Relaxed point defects in Al2O3 (R-3c)

Each is one defect in a periodic cell, named by the atoms that it adds and removes. Nearby atoms may have rearranged, and its site needn't be the most stable one. Unless it was free, the lattice is the bulk crystal's, which may come from another functional.

Mg in place of one Al atom (Al31MgO48, charge +3), loosely relaxed in r2SCAN:
80
Lattice="-4.7591 -8.2431 0 -9.5183 0 0 -4.7591 -2.7477 -8.6635" pbc="T T T"
Al -9.597 -8.155 -8.471
Al -7.197 -4.137 -8.47
Al -14.259 -8.219 -8.43
Al -11.884 -4.165 -8.406
O -8.687 -9.737 -7.711
O -11.17 -8.368 -7.551
O -15.953 -8.281 -7.622
O -8.793 -6.768 -7.581
O -10.961 -5.521 -7.569
O -6.2 -5.43 -7.557
O -13.463 -4.378 -7.571
O -8.816 -4.261 -7.581
O -11.129 -2.598 -7.573
O -6.668 -2.615 -7.638
O -13.434 -9.584 -7.536
O -13.543 -6.8 -7.529
Mg -5.044 -3.001 -6.892
Al -11.882 -6.874 -6.716
Al -7.153 -6.747 -6.748
Al -9.467 -2.794 -6.714
O -8.262 -10.236 -6.408
Al -11.939 -9.614 -6.269
Al -9.532 -5.512 -6.256
Al -16.303 -9.27 -6.209
Al -14.227 -5.533 -6.211
O -12.601 -8.137 -5.375
O -7.829 -8.058 -5.406
O -15.183 -6.891 -5.402
O -10.422 -6.884 -5.39
O -12.583 -5.616 -5.371
O -7.869 -5.59 -5.418
O -10.278 -4.008 -5.415
O -8.051 -2.77 -5.395
O -14.91 -9.723 -5.338
O -10.284 -9.731 -5.33
O -5.427 -4.054 -5.298
Al -9.473 -8.238 -4.558
Al -14.221 -8.212 -4.491
Al -7.147 -4.149 -4.547
Al -11.756 -4.317 -4.409
Al -11.865 -6.939 -4.056
Al -7.117 -6.864 -4.058
Al -4.892 -2.785 -3.98
Al -9.477 -2.747 -4.047
O -3.79 -4.107 -3.287
O -11.173 -2.885 -3.29
O -3.982 -1.334 -3.344
O -10.949 -8.292 -3.218
O -6.196 -8.247 -3.235
O -13.52 -6.986 -3.215
O -8.776 -7.008 -3.238
O -11.143 -5.464 -3.169
O -6.408 -5.394 -3.222
O -8.606 -4.149 -3.241
O -6.468 -2.872 -3.204
O -8.778 -1.262 -3.207
Al -9.48 -5.521 -2.388
Al -4.748 -5.5 -2.422
Al -7.158 -1.392 -2.359
Al -2.37 -1.384 -2.429
Al -9.522 -8.254 -1.924
Al -14.285 -8.246 -1.884
Al -11.884 -4.122 -1.852
Al -7.154 -4.136 -1.904
O -7.894 -8.382 -1.136
O -10.228 -6.77 -1.066
O -12.836 -5.499 -1.063
O -8.058 -5.509 -1.065
O -10.233 -4.229 -1.062
O -5.483 -4.218 -1.103
O -7.862 -2.658 -1.074
O -3.115 -2.645 -1.085
O -10.443 -1.376 -1.064
O -5.681 -1.373 -1.067
O -12.625 -8.361 -1.046
O -5.483 -6.756 -1.046
Al -11.86 -6.864 -0.311
Al -7.173 -6.902 -0.276
Al -9.498 -2.746 -0.224
Al -4.768 -2.743 -0.237

Mg in place of one Al atom (Al31MgO48, charge +2, atomic moments summing to 0.9 μB), loosely relaxed in r2SCAN:
80
Lattice="-4.7591 -8.2431 0 -9.5183 0 0 -4.7591 -2.7477 -8.6635" pbc="T T T"
Al -9.596 -8.165 -8.458
Al -7.191 -4.136 -8.465
Al -14.256 -8.219 -8.422
Al -11.89 -4.152 -8.399
O -8.673 -9.731 -7.699
O -11.169 -8.364 -7.556
O -15.953 -8.278 -7.619
O -8.793 -6.768 -7.577
O -10.965 -5.52 -7.569
O -6.206 -5.437 -7.558
O -13.472 -4.368 -7.572
O -8.815 -4.263 -7.584
O -11.133 -2.595 -7.573
O -6.656 -2.621 -7.637
O -13.43 -9.587 -7.55
O -13.546 -6.796 -7.539
Mg -5.037 -2.987 -6.887
Al -11.89 -6.882 -6.721
Al -7.152 -6.75 -6.74
Al -9.469 -2.786 -6.73
O -8.265 -10.24 -6.377
Al -11.935 -9.614 -6.273
Al -9.534 -5.51 -6.255
Al -16.307 -9.281 -6.215
Al -14.223 -5.525 -6.222
O -12.601 -8.138 -5.375
O -7.821 -8.056 -5.401
O -15.178 -6.886 -5.402
O -10.418 -6.883 -5.389
O -12.583 -5.615 -5.371
O -7.87 -5.588 -5.415
O -10.278 -4.007 -5.414
O -8.053 -2.768 -5.397
O -14.911 -9.721 -5.34
O -10.282 -9.735 -5.334
O -5.43 -4.054 -5.3
Al -9.477 -8.245 -4.563
Al -7.149 -4.148 -4.553
Al -14.22 -8.212 -4.492
Al -11.757 -4.318 -4.412
Al -11.859 -6.942 -4.063
Al -7.119 -6.863 -4.063
Al -9.475 -2.744 -4.056
Al -4.9 -2.781 -3.99
O -3.794 -4.105 -3.286
O -11.176 -2.884 -3.295
O -3.981 -1.338 -3.347
O -10.947 -8.288 -3.217
O -6.198 -8.246 -3.235
O -13.517 -6.982 -3.217
O -8.775 -7.008 -3.239
O -11.146 -5.459 -3.168
O -6.408 -5.392 -3.221
O -8.609 -4.148 -3.242
O -6.471 -2.875 -3.205
O -8.779 -1.261 -3.207
Al -9.481 -5.523 -2.384
Al -4.75 -5.505 -2.418
Al -7.156 -1.386 -2.358
Al -2.371 -1.385 -2.426
Al -14.28 -8.254 -1.885
Al -9.527 -8.25 -1.925
Al -7.155 -4.133 -1.904
Al -11.886 -4.125 -1.85
O -12.619 -8.365 -1.054
O -7.894 -8.383 -1.138
O -10.227 -6.763 -1.07
O -12.834 -5.506 -1.058
O -8.057 -5.508 -1.07
O -10.236 -4.23 -1.065
O -5.481 -4.224 -1.101
O -7.861 -2.657 -1.076
O -3.118 -2.649 -1.085
O -10.446 -1.382 -1.068
O -5.677 -1.377 -1.073
O -5.483 -6.761 -1.044
Al -11.855 -6.879 -0.299
Al -7.182 -6.9 -0.255
Al -9.493 -2.75 -0.213
Al -4.772 -2.742 -0.234

Mg in place of one Al atom (Al75MgO114, charge -1), relaxed in r2SCAN:
190
Lattice="7.1387 9.6169 4.3317 11.8978 -1.3738 -4.3317 -4.7591 10.9908 -4.3317" pbc="T T T"
O 7.908 8.022 -7.612
O 5.372 9.747 -7.612
O 8.134 11.081 -7.612
Mg 7.138 9.617 -6.8
Al 7.142 6.893 -6.256
Al 4.777 10.976 -6.257
Al 9.496 10.982 -6.257
O 8.793 4.225 -5.41
O 6.216 5.493 -5.416
O 10.98 5.491 -5.414
O 4.024 6.755 -5.409
O 8.797 6.751 -5.408
O 6.399 8.306 -5.356
O 1.645 8.353 -5.414
O 11.175 8.351 -5.409
O 3.826 9.613 -5.409
O 8.644 9.632 -5.356
O 1.642 10.88 -5.41
O 6.373 10.913 -5.356
O 11.171 10.88 -5.416
O 4.028 12.477 -5.416
O 8.791 12.487 -5.409
O 6.217 13.745 -5.409
O 10.98 13.745 -5.41
O 8.79 15.006 -5.414
Al 7.139 4.126 -4.575
Al 11.899 4.122 -4.57
Al 0 8.242 -4.57
Al 4.765 8.24 -4.568
Al 9.518 8.25 -4.568
Al 2.383 12.362 -4.575
Al 7.133 12.361 -4.568
Al 11.894 12.363 -4.575
Al 9.517 16.487 -4.57
Al 11.906 1.378 -4.086
Al 4.761 5.495 -4.092
Al 9.517 5.498 -4.092
Al -2.381 9.607 -4.086
Al 2.382 9.616 -4.092
Al 7.138 9.617 -4.143
Al 11.896 9.619 -4.092
Al 4.758 13.736 -4.092
Al 9.516 13.736 -4.092
Al 11.89 17.865 -4.086
O 12.63 2.874 -3.25
O -1.447 8.232 -3.25
O 10.232 17.744 -3.25
O 8.025 0.024 -3.242
O 10.249 1.27 -3.249
O 7.866 2.865 -3.248
O 5.68 4.121 -3.249
O 10.438 4.124 -3.247
O 3.108 5.384 -3.25
O 7.866 5.387 -3.247
O 12.627 5.39 -3.249
O 0.733 6.976 -3.249
O 5.477 6.968 -3.227
O 10.25 6.978 -3.246
O 3.298 8.241 -3.245
O 8.065 8.245 -3.238
O 12.819 8.243 -3.25
O 0.732 9.505 -3.247
O 5.487 9.5 -3.238
O 10.264 9.502 -3.227
O -1.645 11.096 -3.249
O 3.111 11.102 -3.247
O 7.863 11.106 -3.238
O 12.628 11.102 -3.249
O 0.928 12.363 -3.248
O 5.675 12.381 -3.227
O 10.438 12.362 -3.247
O -1.613 13.646 -3.243
O 3.108 13.628 -3.249
O 7.867 13.631 -3.246
O 12.622 13.623 -3.248
O 5.487 15.224 -3.25
O 10.245 15.221 -3.247
O 15.003 15.181 -3.242
O 8.054 16.484 -3.249
O 12.812 16.484 -3.25
Al 4.757 2.749 -2.403
Al 9.519 2.743 -2.405
Al 14.282 2.743 -2.406
Al -2.386 6.868 -2.406
Al 2.382 6.869 -2.405
Al 7.138 6.876 -2.408
Al 11.897 6.871 -2.405
Al -0.004 10.992 -2.405
Al 4.765 10.987 -2.408
Al 9.512 10.987 -2.409
Al 14.276 10.989 -2.403
Al 2.381 15.113 -2.403
Al 7.137 15.111 -2.405
Al 11.901 15.115 -2.405
Al 9.52 19.24 -2.406
Al 4.754 0.003 -1.922
Al 2.383 4.128 -1.93
Al 7.138 4.125 -1.926
Al 11.899 4.121 -1.926
Al -0.001 8.242 -1.926
Al 4.762 8.245 -1.925
Al 9.514 8.244 -1.925
Al 14.269 8.243 -1.93
Al 2.382 12.363 -1.926
Al 7.139 12.361 -1.925
Al 11.895 12.363 -1.926
Al 16.656 12.359 -1.922
Al 0.005 16.489 -1.922
Al 4.763 16.48 -1.93
Al 9.518 16.487 -1.926
O 4.028 1.49 -1.081
O 6.219 2.748 -1.082
O 1.465 2.764 -1.105
O -0.729 4.013 -1.082
O 4.035 4.016 -1.087
O 8.788 4.013 -1.083
O 1.651 5.61 -1.083
O 6.412 5.608 -1.079
O 11.17 5.607 -1.084
O 15.925 5.606 -1.083
O 3.836 6.872 -1.079
O 8.597 6.868 -1.08
O 13.351 6.868 -1.083
O 1.65 8.131 -1.084
O 6.41 8.13 -1.075
O 11.167 8.13 -1.079
O 15.91 8.13 -1.105
O 4.029 9.727 -1.08
O 8.79 9.729 -1.075
O 13.54 9.729 -1.087
O 1.461 10.99 -1.083
O 6.215 10.991 -1.076
O 10.973 10.992 -1.079
O 15.732 10.987 -1.081
O 4.03 12.25 -1.079
O 8.789 12.255 -1.08
O 13.546 12.256 -1.082
O 1.65 13.847 -1.082
O 6.412 13.849 -1.079
O 11.167 13.847 -1.083
O 3.84 15.105 -1.087
O 8.596 15.113 -1.084
O 1.655 16.374 -1.081
O 6.412 16.372 -1.083
O 4.041 17.957 -1.105
O 6.219 19.232 -1.083
Al 2.375 1.391 -0.231
Al 4.76 5.499 -0.238
Al 9.519 5.496 -0.242
Al 2.379 9.615 -0.242
Al 7.138 9.617 -0.237
Al 11.894 9.617 -0.238
Al 16.644 9.604 -0.231
Al 4.761 13.735 -0.238
Al 9.517 13.739 -0.242
Al 2.396 17.855 -0.23
Al 4.769 2.751 0.242
Al 2.381 6.869 0.241
Al 7.141 6.87 0.243
Al 11.897 6.871 0.241
Al 4.758 10.988 0.243
Al 9.516 10.993 0.243
Al 14.269 10.998 0.242
Al 2.377 15.102 0.242
Al 7.137 15.111 0.241
O 5.495 4.238 1.082
O 3.304 5.497 1.086
O 8.062 5.491 1.08
O 5.489 6.761 1.086
O 10.25 6.757 1.079
O 3.105 8.352 1.079
O 7.866 8.356 1.085
O 12.624 8.356 1.086
O 5.682 9.617 1.085
O 10.436 9.617 1.086
O 3.104 10.88 1.08
O 7.867 10.878 1.085
O 12.619 10.883 1.082
O 5.49 12.473 1.086
O 10.249 12.479 1.08
O 3.302 13.73 1.082
O 8.06 13.742 1.079
O 5.488 14.998 1.086
Al 4.756 8.247 1.93
Al 9.516 8.239 1.93
Al 7.143 12.365 1.93
Al 7.138 9.617 2.42
O 6.213 8.241 3.251
O 8.792 9.503 3.251
O 6.41 11.106 3.251
